Relaxed structures: Sr2Sc2CAs2

In Sr2Sc2CAs2, one C atom in 4 was replaced by N, P or Ge. All runs used one cell of 28 atoms, in which the atoms and the lattice relaxed.

Sr2Sc2CAs2 (P-6m2), relaxed in r2SCAN (VASP):
{"group": "P-6m2", "cell": {"a": 4.062, "c": 12.558}, "sites": [["As", "2g", 0, 0, 0.3746], ["C", "1c", "1/3", "2/3", 0], ["Sc", "1a", 0, 0, 0], ["Sc", "1d", "1/3", "2/3", 0.5], ["Sr", "2h", "1/3", "2/3", 0.2227]]}

N substituting for C in Sr2Sc2CAs2 (P-6m2), 1 in 4, relaxed in r2SCAN (VASP):
{"group": "P-6m2", "cell": {"a": 8.085, "c": 12.58}, "sites": [["As", "2h", "1/3", "2/3", 0.3727], ["As", "6n", 0.3326, 0.1663, 0.3769], ["C", "3j", 0.0003, 0.5001, 0], ["N", "1a", 0, 0, 0], ["Sc", "1b", 0, 0, 0.5], ["Sc", "1c", "1/3", "2/3", 0], ["Sc", "3j", 0.3269, 0.1635, 0], ["Sc", "3k", 0.004, 0.502, 0.5], ["Sr", "2g", 0, 0, 0.2227], ["Sr", "6n", 0.5014, 0.0029, 0.2226]]}

N substituting for C in Sr2Sc2CAs2 (P-6m2), 1 in 4, relaxed in PBEsol (VASP):
{"group": "P-6m2", "cell": {"a": 7.991, "c": 12.46}, "sites": [["As", "2h", "1/3", "2/3", 0.3737], ["As", "6n", 0.3329, 0.1664, 0.3779], ["C", "3j", 0.5001, 0.0002, 0], ["N", "1a", 0, 0, 0], ["Sc", "1b", 0, 0, 0.5], ["Sc", "1c", "1/3", "2/3", 0], ["Sc", "3j", 0.3263, 0.1632, 0], ["Sc", "3k", 0.0041, 0.502, 0.5], ["Sr", "2g", 0, 0, 0.2218], ["Sr", "6n", 0.5014, 0.0027, 0.2211]]}

P substituting for C in Sr2Sc2CAs2 (P-6m2), 1 in 4, relaxed in r2SCAN (VASP):
{"group": "P-6m2", "cell": {"a": 8.231, "c": 12.718}, "sites": [["As", "2h", "1/3", "2/3", 0.3807], ["As", "6n", 0.3357, 0.1678, 0.3761], ["C", "3j", 0.5018, 0.0036, 0], ["P", "1a", 0, 0, 0], ["Sc", "1b", 0, 0, 0.5], ["Sc", "1c", "1/3", "2/3", 0], ["Sc", "3j", 0.3731, 0.1865, 0], ["Sc", "3k", 0.5018, 0.0036, 0.5], ["Sr", "2g", 0, 0, 0.2342], ["Sr", "6n", 0.004, 0.502, 0.2252]]}

P substituting for C in Sr2Sc2CAs2 (P-6m2), 1 in 4, relaxed in PBEsol (VASP):
{"group": "P-6m2", "cell": {"a": 8.139, "c": 12.585}, "sites": [["As", "2h", "1/3", "2/3", 0.381], ["As", "6n", 0.3359, 0.1679, 0.3776], ["C", "3j", 0.5008, 0.0015, 0], ["P", "1a", 0, 0, 0], ["Sc", "1b", 0, 0, 0.5], ["Sc", "1c", "1/3", "2/3", 0], ["Sc", "3j", 0.3732, 0.1866, 0], ["Sc", "3k", 0.5014, 0.0028, 0.5], ["Sr", "2g", 0, 0, 0.2333], ["Sr", "6n", 0.0035, 0.5017, 0.2238]]}

Ge substituting for C in Sr2Sc2CAs2 (P-6m2), 1 in 4, relaxed in r2SCAN (VASP):
{"group": "P-6m2", "cell": {"a": 8.249, "c": 12.768}, "sites": [["As", "2h", "1/3", "2/3", 0.3804], ["As", "6n", 0.3372, 0.1686, 0.376], ["C", "3j", 0.5005, 0.001, 0], ["Ge", "1a", 0, 0, 0], ["Sc", "1b", 0, 0, 0.5], ["Sc", "1c", "1/3", "2/3", 0], ["Sc", "3j", 0.3801, 0.19, 0], ["Sc", "3k", 0.5029, 0.0058, 0.5], ["Sr", "2g", 0, 0, 0.2365], ["Sr", "6n", 0.0037, 0.5018, 0.2263]]}

Ge substituting for C in Sr2Sc2CAs2 (P-6m2), 1 in 4, relaxed in PBEsol (VASP):
{"group": "P-6m2", "cell": {"a": 8.155, "c": 12.656}, "sites": [["As", "2h", "1/3", "2/3", 0.3827], ["As", "6n", 0.3372, 0.1686, 0.3773], ["C", "3j", 0.5, 0, 0], ["Ge", "1a", 0, 0, 0], ["Sc", "1b", 0, 0, 0.5], ["Sc", "1c", "1/3", "2/3", 0], ["Sc", "3j", 0.3827, 0.1914, 0], ["Sc", "3k", 0.503, 0.0059, 0.5], ["Sr", "2g", 0, 0, 0.2358], ["Sr", "6n", 0.0044, 0.5022, 0.2249]]}
